Relaxed structures from a DFT study of CH3CCH2 adsorbed on Ni-terminated δ-Ni2Si(100) (axes b < a < c)

They can include metastable forms and reference structures, such as a clean host or a free molecule. Learned potentials proposed many of the starting structures, and made any amorphous part.

A slab (C3H5Ni48Si24), relaxed in rev-vdW-DF2 with the first 32 atoms held:
80
Lattice="10.2355 0 0 -0.551 10.2207 0 0 0 22.5" pbc="T T F"
Ni 0.311 1.679 6
Ni 7.85 4.234 6
Ni 5.154 6.789 6
Ni 2.457 9.344 6
Ni 4.737 0.949 6.646
Ni 2.041 3.504 6.646
Ni 9.58 6.059 6.646
Ni 6.883 8.614 6.646
Si 9.008 0.055 6.872
Si 6.311 2.61 6.872
Si 3.615 5.165 6.872
Si 0.918 7.72 6.872
Si 2.542 1.332 7.232
Si -0.155 3.887 7.232
Si 7.384 6.443 7.232
Si 4.687 8.998 7.232
Ni 8.507 2.226 7.459
Ni 5.81 4.782 7.459
Ni 3.114 7.337 7.459
Ni 0.417 9.892 7.459
Ni 6.777 0.401 8.104
Ni 4.081 2.956 8.104
Ni 1.384 5.511 8.104
Ni 8.923 8.067 8.104
Ni 0.762 2.154 8.508
Ni 8.3 4.709 8.508
Ni 5.604 7.264 8.508
Ni 2.907 9.819 8.508
Ni 9.268 0.329 9.154
Ni 6.571 2.884 9.154
Ni 3.874 5.439 9.154
Ni 1.178 7.994 9.154
Si 4.989 1.224 9.335
Si 2.302 3.77 9.321
Si 9.835 6.337 9.339
Si 7.146 8.886 9.339
Si 8.741 2.459 9.794
Si 6.031 5.015 9.794
Si 3.332 7.583 9.793
Si 0.639 10.13 9.783
Ni 0.078 4.139 9.9
Ni 7.608 6.682 9.919
Ni 4.925 9.244 9.898
Ni 2.773 1.579 9.965
Ni 7.191 0.838 10.531
Ni 1.796 5.945 10.532
Ni 9.319 8.488 10.524
Ni 4.5 3.392 10.58
Ni 7.891 4.264 11.038
Ni 5.181 6.827 11.043
Ni 0.378 1.737 11.065
Ni 2.495 9.412 11.066
Ni 2.054 3.485 11.541
Ni 4.703 0.954 11.555
Ni 9.549 6.03 11.566
Ni 6.853 8.587 11.567
Ni 8.491 2.188 12.217
Si 6.261 2.542 12.227
Si -0.151 3.861 12.219
Ni 5.798 4.758 12.228
Si 3.567 5.114 12.24
Si 7.364 6.423 12.249
Ni 3.074 7.316 12.213
Si 4.661 8.996 12.209
Ni 0.346 9.833 12.165
Si 0.837 7.645 12.284
Si 8.368 10.19 12.301
Si 2.47 1.282 12.363
Ni 6.73 0.367 12.884
Ni 1.347 5.478 12.873
Ni 8.873 8.013 12.901
Ni 4.092 2.952 12.996
C 3.011 1.618 14.16
H 2.095 3.583 14.444
H 3.321 9.842 14.418
C 2.9 2.895 14.72
C 3.638 0.524 14.996
H 4.562 0.87 15.489
H 3.368 3.094 15.692
H 2.922 0.237 15.784

A slab (C3H5Ni48Si24), relaxed in rev-vdW-DF2 with the first 32 atoms held:
80
Lattice="10.2355 0 0 -0.551 10.2207 0 0 0 22.5" pbc="T T F"
Ni 0.311 1.679 6
Ni 7.85 4.234 6
Ni 5.154 6.789 6
Ni 2.457 9.344 6
Ni 4.737 0.949 6.646
Ni 2.041 3.504 6.646
Ni 9.58 6.059 6.646
Ni 6.883 8.614 6.646
Si 9.008 0.055 6.872
Si 6.311 2.61 6.872
Si 3.615 5.165 6.872
Si 0.918 7.72 6.872
Si 2.542 1.332 7.232
Si -0.155 3.887 7.232
Si 7.384 6.443 7.232
Si 4.687 8.998 7.232
Ni 8.507 2.226 7.459
Ni 5.81 4.782 7.459
Ni 3.114 7.337 7.459
Ni 0.417 9.892 7.459
Ni 6.777 0.401 8.104
Ni 4.081 2.956 8.104
Ni 1.384 5.511 8.104
Ni 8.923 8.067 8.104
Ni 0.762 2.154 8.508
Ni 8.3 4.709 8.508
Ni 5.604 7.264 8.508
Ni 2.907 9.819 8.508
Ni 9.268 0.329 9.154
Ni 6.571 2.884 9.154
Ni 3.874 5.439 9.154
Ni 1.178 7.994 9.154
Si 2.289 3.772 9.238
Si 5.007 1.217 9.366
Si 9.834 6.338 9.373
Si 7.144 8.889 9.351
Si 8.724 2.461 9.801
Si 6.042 5.014 9.784
Si 3.341 7.58 9.777
Si 0.639 10.122 9.796
Ni 2.78 1.574 9.885
Ni 0.067 4.134 9.908
Ni 7.62 6.69 9.94
Ni 4.924 9.243 9.939
Ni 7.187 0.841 10.545
Ni 1.772 5.974 10.545
Ni 9.34 8.501 10.542
Ni 4.519 3.359 10.574
Ni 7.907 4.3 11.031
Ni 2.514 9.397 11.026
Ni 0.315 1.683 11.088
Ni 5.203 6.832 11.051
Ni 2.006 3.472 11.408
Ni 4.694 0.955 11.616
Ni 9.606 6.002 11.625
Ni 6.876 8.602 11.582
Si 3.591 5.128 11.968
Si 2.505 1.306 12.184
Ni 8.424 2.222 12.23
Si -0.155 3.838 12.242
Ni 5.809 4.74 12.216
Ni 3.084 7.332 12.198
Ni 0.414 9.813 12.229
Si 8.962 0.006 12.282
Si 7.384 6.429 12.267
Si 0.852 7.577 12.342
Si 4.682 8.991 12.267
Si 6.162 2.527 12.384
Ni 6.75 0.359 12.914
Ni 8.888 8.031 12.908
Ni 3.867 3.023 12.998
Ni 1.513 5.304 12.984
C 2.708 4.439 14.278
H 1.705 2.508 14.435
H 4.05 6.153 14.61
C 2.601 3.09 14.661
C 3.55 5.343 15.16
H 3.148 2.751 15.553
H 4.311 4.774 15.722
H 2.877 5.821 15.892

A slab (C3H5Ni48Si24), relaxed in rev-vdW-DF2 with the first 32 atoms held:
80
Lattice="10.2355 0 0 -0.551 10.2207 0 0 0 22.5" pbc="T T F"
Ni 0.311 1.679 6
Ni 7.85 4.234 6
Ni 5.154 6.789 6
Ni 2.457 9.344 6
Ni 4.737 0.949 6.646
Ni 2.041 3.504 6.646
Ni 9.58 6.059 6.646
Ni 6.883 8.614 6.646
Si 9.008 0.055 6.872
Si 6.311 2.61 6.872
Si 3.615 5.165 6.872
Si 0.918 7.72 6.872
Si 2.542 1.332 7.232
Si -0.155 3.887 7.232
Si 7.384 6.443 7.232
Si 4.687 8.998 7.232
Ni 8.507 2.226 7.459
Ni 5.81 4.782 7.459
Ni 3.114 7.337 7.459
Ni 0.417 9.892 7.459
Ni 6.777 0.401 8.104
Ni 4.081 2.956 8.104
Ni 1.384 5.511 8.104
Ni 8.923 8.067 8.104
Ni 0.762 2.154 8.508
Ni 8.3 4.709 8.508
Ni 5.604 7.264 8.508
Ni 2.907 9.819 8.508
Ni 9.268 0.329 9.154
Ni 6.571 2.884 9.154
Ni 3.874 5.439 9.154
Ni 1.178 7.994 9.154
Si 5 1.225 9.344
Si 2.303 3.779 9.339
Si 9.826 6.337 9.347
Si 7.149 8.878 9.373
Si 8.722 2.472 9.795
Si 6.048 5.032 9.765
Si 3.349 7.577 9.783
Si 0.65 10.138 9.784
Ni 2.789 1.591 9.92
Ni 0.074 4.134 9.91
Ni 4.924 9.245 9.921
Ni 7.614 6.682 9.991
Ni 7.203 0.81 10.534
Ni 1.772 5.961 10.518
Ni 9.334 8.509 10.529
Ni 4.568 3.456 10.594
Ni 0.328 1.711 11.037
Ni 5.21 6.784 11.028
Ni 2.496 9.386 11.033
Ni 7.82 4.29 11.053
Ni 4.711 0.916 11.569
Ni 1.991 3.452 11.557
Ni 9.562 6.038 11.589
Ni 6.852 8.556 11.619
Si 2.514 1.294 12.25
Ni 8.459 2.204 12.198
Si -0.192 3.874 12.23
Si 3.523 5.067 12.156
Ni 3.089 7.296 12.166
Ni 0.392 9.865 12.196
Si 8.932 0.004 12.286
Si 6.221 2.526 12.252
Si 0.876 7.646 12.292
Si 4.671 8.966 12.253
Si 7.432 6.439 12.408
Ni 5.738 4.725 12.48
Ni 6.727 0.364 12.898
Ni 3.987 2.877 12.914
Ni 1.364 5.453 12.876
Ni 8.953 8.091 12.886
C 6.831 5.605 14.004
H 4.87 6.564 14.081
H 8.635 4.423 14.367
C 5.48 5.699 14.352
C 7.741 4.792 14.887
H 5.107 5.116 15.202
H 7.209 3.928 15.318
H 8.085 5.429 15.72

A slab (C3H5Ni48Si24), relaxed in rev-vdW-DF2 with the first 32 atoms held:
80
Lattice="10.2355 0 0 -0.551 10.2207 0 0 0 22.5" pbc="T T F"
Ni 0.311 1.679 6
Ni 7.85 4.234 6
Ni 5.154 6.789 6
Ni 2.457 9.344 6
Ni 4.737 0.949 6.646
Ni 2.041 3.504 6.646
Ni 9.58 6.059 6.646
Ni 6.883 8.614 6.646
Si 9.008 0.055 6.872
Si 6.311 2.61 6.872
Si 3.615 5.165 6.872
Si 0.918 7.72 6.872
Si 2.542 1.332 7.232
Si -0.155 3.887 7.232
Si 7.384 6.443 7.232
Si 4.687 8.998 7.232
Ni 8.507 2.226 7.459
Ni 5.81 4.782 7.459
Ni 3.114 7.337 7.459
Ni 0.417 9.892 7.459
Ni 6.777 0.401 8.104
Ni 4.081 2.956 8.104
Ni 1.384 5.511 8.104
Ni 8.923 8.067 8.104
Ni 0.762 2.154 8.508
Ni 8.3 4.709 8.508
Ni 5.604 7.264 8.508
Ni 2.907 9.819 8.508
Ni 9.268 0.329 9.154
Ni 6.571 2.884 9.154
Ni 3.874 5.439 9.154
Ni 1.178 7.994 9.154
Si 2.288 3.767 9.239
Si 5.004 1.215 9.371
Si 9.831 6.341 9.374
Si 7.144 8.89 9.353
Si 8.722 2.464 9.801
Si 6.045 5.019 9.78
Si 3.336 7.584 9.78
Si 0.639 10.121 9.798
Ni 2.776 1.574 9.898
Ni 0.07 4.134 9.902
Ni 7.619 6.694 9.94
Ni 4.925 9.246 9.937
Ni 7.187 0.841 10.542
Ni 9.342 8.498 10.545
Ni 4.535 3.347 10.553
Ni 1.755 5.982 10.561
Ni 7.9 4.306 11.03
Ni 5.211 6.852 11.039
Ni 2.521 9.402 11.026
Ni 0.306 1.678 11.088
Ni 2.001 3.475 11.419
Ni 4.683 0.968 11.627
Ni 9.598 6.006 11.632
Ni 6.88 8.615 11.584
Si 3.614 5.163 11.835
Si 2.492 1.311 12.201
Ni 8.413 2.232 12.229
Si -0.165 3.842 12.223
Ni 5.805 4.755 12.217
Ni 3.087 7.342 12.213
Ni 0.418 9.803 12.229
Si 8.967 0.02 12.285
Si 7.384 6.439 12.271
Si 4.684 9.004 12.27
Si 6.145 2.54 12.386
Si 0.849 7.565 12.389
Ni 6.748 0.373 12.912
Ni 8.886 8.041 12.913
Ni 3.784 3.107 12.988
Ni 1.528 5.316 12.984
C 2.55 3.832 14.318
H 1.119 2.165 14.444
H 3.449 5.807 14.579
C 2.611 5.14 14.796
C 1.684 2.857 15.086
H 2.341 2.231 15.715
H 2.03 5.41 15.69
H 0.977 3.379 15.754

A slab (C3H5Ni48Si24), relaxed in rev-vdW-DF2 with the first 32 atoms held:
80
Lattice="10.2355 0 0 -0.551 10.2207 0 0 0 22.5" pbc="T T F"
Ni 0.311 1.679 6
Ni 7.85 4.234 6
Ni 5.154 6.789 6
Ni 2.457 9.344 6
Ni 4.737 0.949 6.646
Ni 2.041 3.504 6.646
Ni 9.58 6.059 6.646
Ni 6.883 8.614 6.646
Si 9.008 0.055 6.872
Si 6.311 2.61 6.872
Si 3.615 5.165 6.872
Si 0.918 7.72 6.872
Si 2.542 1.332 7.232
Si -0.155 3.887 7.232
Si 7.384 6.443 7.232
Si 4.687 8.998 7.232
Ni 8.507 2.226 7.459
Ni 5.81 4.782 7.459
Ni 3.114 7.337 7.459
Ni 0.417 9.892 7.459
Ni 6.777 0.401 8.104
Ni 4.081 2.956 8.104
Ni 1.384 5.511 8.104
Ni 8.923 8.067 8.104
Ni 0.762 2.154 8.508
Ni 8.3 4.709 8.508
Ni 5.604 7.264 8.508
Ni 2.907 9.819 8.508
Ni 9.268 0.329 9.154
Ni 6.571 2.884 9.154
Ni 3.874 5.439 9.154
Ni 1.178 7.994 9.154
Si 5.004 1.22 9.312
Si 9.835 6.335 9.335
Si 2.306 3.795 9.384
Si 7.145 8.883 9.35
Si 8.745 2.461 9.787
Si 6.037 5.024 9.765
Si 3.345 7.564 9.793
Si 0.643 10.15 9.782
Ni 2.801 1.61 9.91
Ni 0.078 4.134 9.926
Ni 7.609 6.683 9.923
Ni 4.918 9.231 9.92
Ni 7.215 0.818 10.527
Ni 1.756 5.965 10.529
Ni 9.333 8.521 10.528
Ni 4.545 3.483 10.665
Ni 0.409 1.773 11.04
Ni 7.819 4.238 11.047
Ni 2.465 9.393 11.034
Ni 5.151 6.707 11.082
Ni 4.717 0.891 11.521
Ni 9.524 6.011 11.55
Ni 2.088 3.531 11.64
Ni 6.816 8.536 11.575
Si 6.288 2.488 12.127
Si 2.537 1.302 12.214
Ni 8.524 2.161 12.21
Ni 3.036 7.306 12.172
Si 0.807 7.678 12.218
Ni 0.353 9.895 12.214
Si -0.163 3.864 12.253
Si 7.375 6.385 12.251
Si 4.642 8.934 12.251
Si 8.345 10.153 12.284
Ni 5.878 4.705 12.539
Si 3.522 5.127 12.563
Ni 6.708 0.33 12.879
Ni 1.277 5.521 12.889
Ni 8.867 8.002 12.883
Ni 4.12 2.771 12.979
C 4.527 4.742 14.142
H 5.557 6.656 14.221
C 5.644 5.581 14.399
H 3.833 2.608 14.702
C 4.235 3.606 15.102
H 6.35 5.303 15.191
H 5.117 3.353 15.71
H 3.409 3.907 15.767
